Relaxed structures from a DFT study of Al at the Σ11 (332)[1-10] symmetric tilt grain boundary in bcc Mo

They can include metastable forms and reference structures, such as a clean host or a free molecule. Learned potentials proposed many of the starting structures, and made any amorphous part.

A bicrystal and its third vector (AlMo151), relaxed in r2SCAN:
152
Lattice="8.9117 5.225 0.0055 -8.9117 5.225 0.0078 -0.0033 0.033 25.9718" pbc="T T T"
Mo 0.005 1.102 0.653
Mo -4.452 6.328 0.654
Mo 0.004 6.327 0.653
Mo 4.46 6.323 0.652
Mo -6.68 4.92 0.955
Mo -2.224 4.92 0.955
Mo 2.231 4.915 0.968
Mo 6.689 4.915 0.961
Mo -4.45 3.459 1.862
Mo 0.008 3.459 1.869
Mo 4.461 3.461 1.866
Mo 0.004 8.684 1.87
Mo -2.223 2.031 2.45
Mo 2.233 2.031 2.452
Mo -2.222 7.256 2.452
Mo 2.233 7.256 2.455
Mo 0.007 0.587 3.154
Mo -4.451 5.81 3.154
Mo 0.002 5.811 3.154
Mo 4.461 5.814 3.152
Mo -6.679 4.401 3.78
Mo -2.222 4.401 3.78
Mo 2.232 4.402 3.788
Mo 6.69 4.402 3.78
Mo -4.451 2.969 4.492
Mo 0.006 2.969 4.494
Mo 4.461 2.97 4.48
Mo 0.005 8.194 4.494
Mo -2.223 1.547 5.14
Mo 2.234 6.772 5.146
Mo 2.236 1.55 5.153
Mo -2.226 6.775 5.153
Mo 0.005 0.118 5.826
Mo -4.451 5.342 5.821
Mo 0.006 5.343 5.826
Mo 4.461 5.338 5.822
Mo -2.221 3.92 6.489
Mo 2.231 3.916 6.496
Mo -2.221 9.141 6.495
Mo 2.231 9.145 6.494
Mo 0.007 2.491 7.17
Mo -4.451 7.717 7.172
Mo 0.004 7.716 7.17
Mo 4.461 7.712 7.172
Mo 2.237 6.291 7.846
Mo 6.685 6.291 7.846
Mo -6.678 6.286 7.858
Mo -2.223 6.286 7.85
Mo -4.451 4.867 8.476
Mo -0.004 4.867 8.504
Mo 4.461 4.853 8.491
Mo 0.015 10.092 8.503
Mo -2.217 3.432 9.191
Mo 2.232 3.437 9.203
Mo -2.22 8.662 9.203
Mo 2.229 8.657 9.196
Mo 0.001 2.017 9.833
Mo -4.451 7.24 9.812
Mo 0.01 7.242 9.834
Mo 4.461 7.236 9.836
Mo 2.234 5.799 10.533
Mo 6.688 5.8 10.532
Mo -6.64 5.832 10.6
Mo -2.261 5.832 10.592
Mo -4.45 4.335 11.073
Mo 0.005 4.371 11.1
Mo 4.462 4.352 11.121
Mo 0.009 9.596 11.1
Mo -2.223 2.93 12.039
Mo 2.228 8.155 12.045
Mo 2.168 2.925 12.071
Mo -2.162 8.152 12.069
Mo -0.02 1.525 12.331
Al -4.453 6.688 12.339
Mo 0.024 6.749 12.331
Mo 4.459 6.744 12.33
Mo 4.45 4.138 13.621
Mo -4.462 4.198 13.615
Mo -0.024 4.191 13.628
Mo 0.013 9.416 13.628
Mo -6.678 5.618 13.959
Mo -2.246 5.618 13.952
Mo 2.232 5.579 13.97
Mo 6.668 5.579 13.97
Mo -0.011 1.834 14.839
Mo -0.006 7.059 14.839
Mo 4.447 7.052 14.833
Mo -4.465 7.045 14.864
Mo -2.24 3.252 15.431
Mo 2.213 3.252 15.428
Mo -2.229 8.478 15.428
Mo 2.224 8.477 15.436
Mo -4.464 4.704 16.132
Mo -0.013 4.702 16.13
Mo 4.448 4.697 16.123
Mo -0.003 9.927 16.13
Mo -6.693 6.108 16.777
Mo -2.235 6.108 16.769
Mo 2.222 6.11 16.764
Mo 6.673 6.11 16.764
Mo -0.008 2.318 17.473
Mo -0.009 7.543 17.473
Mo 4.448 7.541 17.468
Mo -4.464 7.55 17.474
Mo -2.235 3.74 18.12
Mo 2.219 3.739 18.127
Mo -2.235 8.964 18.127
Mo 2.22 8.965 18.125
Mo -4.464 5.167 18.799
Mo -0.008 5.17 18.803
Mo 4.448 5.165 18.792
Mo -0.008 10.395 18.803
Mo -2.235 1.368 19.469
Mo 2.222 1.369 19.474
Mo -2.237 6.594 19.474
Mo 2.219 6.593 19.475
Mo -4.464 2.793 20.141
Mo -0.009 2.794 20.15
Mo 4.448 2.794 20.144
Mo -0.006 8.019 20.15
Mo -6.692 4.224 20.819
Mo -2.235 4.224 20.819
Mo 2.219 4.223 20.825
Mo 6.677 4.223 20.818
Mo -0.007 0.42 21.476
Mo -4.464 5.643 21.476
Mo -0.009 5.645 21.476
Mo 4.448 5.646 21.477
Mo -2.236 1.852 22.176
Mo 2.219 1.852 22.185
Mo -2.235 7.077 22.185
Mo 2.22 7.077 22.182
Mo -4.463 3.264 22.812
Mo -0.007 3.261 22.819
Mo 4.448 3.262 22.81
Mo -0.008 8.486 22.819
Mo -6.692 4.705 23.51
Mo -2.235 4.705 23.51
Mo 2.221 4.706 23.516
Mo 6.675 4.706 23.509
Mo -0.011 0.912 24.101
Mo -4.464 6.139 24.106
Mo -0.006 6.137 24.101
Mo 4.447 6.136 24.1
Mo -2.237 2.369 24.998
Mo 2.221 2.37 25.002
Mo -2.235 7.595 25.002
Mo 2.223 7.594 25.004
Mo -4.463 3.774 25.311
Mo -0.008 3.779 25.317
Mo 4.449 3.782 25.312
Mo -0.006 9.004 25.318

A bicrystal and its third vector (Mo152), relaxed in r2SCAN:
152
Lattice="8.9117 5.225 0 -8.9117 5.225 0 0 0 25.9892" pbc="T T T"
Mo 0 1.103 0.654
Mo -4.456 6.328 0.654
Mo 0 6.328 0.654
Mo 4.456 6.328 0.654
Mo -6.684 4.92 0.966
Mo -2.228 4.92 0.966
Mo 2.228 4.92 0.966
Mo 6.684 4.92 0.966
Mo -4.456 3.462 1.87
Mo 0 3.462 1.87
Mo 4.456 3.462 1.87
Mo 0 8.687 1.87
Mo -2.228 2.032 2.455
Mo 2.228 2.032 2.455
Mo -2.228 7.257 2.455
Mo 2.228 7.257 2.455
Mo 0 0.587 3.154
Mo -4.456 5.812 3.154
Mo 0 5.812 3.154
Mo 4.456 5.812 3.154
Mo -6.684 4.402 3.789
Mo -2.228 4.402 3.789
Mo 2.228 4.402 3.789
Mo 6.684 4.402 3.789
Mo -4.456 2.97 4.497
Mo 0 2.97 4.497
Mo 4.456 2.97 4.497
Mo 0 8.195 4.497
Mo -2.228 1.548 5.148
Mo 2.228 1.548 5.148
Mo -2.228 6.773 5.148
Mo 2.228 6.773 5.148
Mo 0 0.119 5.823
Mo -4.456 5.344 5.823
Mo 0 5.344 5.823
Mo 4.456 5.344 5.823
Mo -6.684 3.919 6.497
Mo -2.228 3.919 6.497
Mo 2.228 3.919 6.497
Mo 6.684 3.919 6.497
Mo 0 2.494 7.172
Mo -4.456 7.719 7.172
Mo 0 7.719 7.172
Mo 4.456 7.719 7.172
Mo -6.684 6.289 7.847
Mo -2.228 6.289 7.847
Mo 2.228 6.289 7.847
Mo 6.684 6.289 7.847
Mo -4.456 4.867 8.498
Mo 0 4.867 8.498
Mo 4.456 4.867 8.498
Mo 0 10.092 8.498
Mo -2.228 3.435 9.206
Mo 2.228 3.435 9.206
Mo -2.228 8.66 9.206
Mo 2.228 8.66 9.206
Mo 0 2.025 9.84
Mo -4.456 7.25 9.84
Mo 0 7.25 9.84
Mo 4.456 7.25 9.84
Mo -6.684 5.806 10.539
Mo -2.228 5.806 10.539
Mo 2.228 5.806 10.539
Mo 6.684 5.806 10.539
Mo -4.456 4.375 11.125
Mo 0 4.375 11.125
Mo 4.456 4.375 11.125
Mo 0 9.6 11.125
Mo -2.228 2.918 12.029
Mo 2.228 2.918 12.029
Mo -2.228 8.143 12.029
Mo 2.228 8.143 12.029
Mo 0 1.509 12.341
Mo -4.456 6.734 12.341
Mo 0 6.734 12.341
Mo 4.456 6.734 12.341
Mo -4.456 4.122 13.648
Mo 0 4.122 13.648
Mo 4.456 4.122 13.648
Mo 0 9.346 13.648
Mo -6.684 5.53 13.96
Mo -2.228 5.53 13.96
Mo 2.228 5.53 13.96
Mo 6.684 5.53 13.96
Mo 0 1.763 14.864
Mo -4.456 6.988 14.864
Mo 0 6.988 14.864
Mo 4.456 6.988 14.864
Mo -2.228 3.193 15.45
Mo 2.228 3.193 15.45
Mo -2.228 8.418 15.45
Mo 2.228 8.418 15.45
Mo -4.456 4.638 16.149
Mo 0 4.638 16.149
Mo 4.456 4.638 16.149
Mo 0 9.863 16.149
Mo -6.684 6.048 16.783
Mo -2.228 6.048 16.783
Mo 2.228 6.048 16.783
Mo 6.684 6.048 16.783
Mo 0 2.255 17.491
Mo -4.456 7.48 17.491
Mo 0 7.48 17.491
Mo 4.456 7.48 17.491
Mo -2.228 3.677 18.142
Mo 2.228 3.677 18.142
Mo -2.228 8.902 18.142
Mo 2.228 8.902 18.142
Mo -4.456 5.106 18.817
Mo 0 5.106 18.817
Mo 4.456 5.106 18.817
Mo 0 10.331 18.817
Mo -2.228 1.306 19.492
Mo 2.228 1.306 19.492
Mo -2.228 6.531 19.492
Mo 2.228 6.531 19.492
Mo -4.456 2.731 20.166
Mo 0 2.731 20.166
Mo 4.456 2.731 20.166
Mo 0 7.956 20.166
Mo -6.684 4.161 20.842
Mo -2.228 4.161 20.842
Mo 2.228 4.161 20.842
Mo 6.684 4.161 20.842
Mo 0 0.358 21.492
Mo -4.456 5.583 21.492
Mo 0 5.583 21.492
Mo 4.456 5.583 21.492
Mo -2.228 1.79 22.201
Mo 2.228 1.79 22.201
Mo -2.228 7.015 22.201
Mo 2.228 7.015 22.201
Mo -4.456 3.2 22.835
Mo 0 3.2 22.835
Mo 4.456 3.2 22.835
Mo 0 8.425 22.835
Mo -6.684 4.644 23.534
Mo -2.228 4.644 23.534
Mo 2.228 4.644 23.534
Mo 6.684 4.644 23.534
Mo 0 0.85 24.119
Mo -4.456 6.075 24.119
Mo 0 6.075 24.119
Mo 4.456 6.075 24.119
Mo -2.228 2.307 25.023
Mo 2.228 2.307 25.023
Mo -2.228 7.532 25.023
Mo 2.228 7.532 25.023
Mo -4.456 3.716 25.336
Mo 0 3.716 25.336
Mo 4.456 3.716 25.336
Mo 0 8.941 25.336

A bicrystal and its third vector (Mo38), relaxed in r2SCAN:
{"group": "Pbam", "cell": {"a": 5.225, "b": 25.974, "c": 4.456}, "sites": [["Mo", "2d", 0, 0.5, 0.5], ["Mo", "4g", 0.0395, 0.2249, 0], ["Mo", "4g", 0.0878, 0.322, 0], ["Mo", "4g", 0.138, 0.1287, 0], ["Mo", "4g", 0.1815, 0.423, 0], ["Mo", "4g", 0.2273, 0.026, 0], ["Mo", "4h", 0.046, 0.9481, 0.5], ["Mo", "4h", 0.0917, 0.6042, 0.5], ["Mo", "4h", 0.1381, 0.8445, 0.5], ["Mo", "4h", 0.1905, 0.7129, 0.5]]}
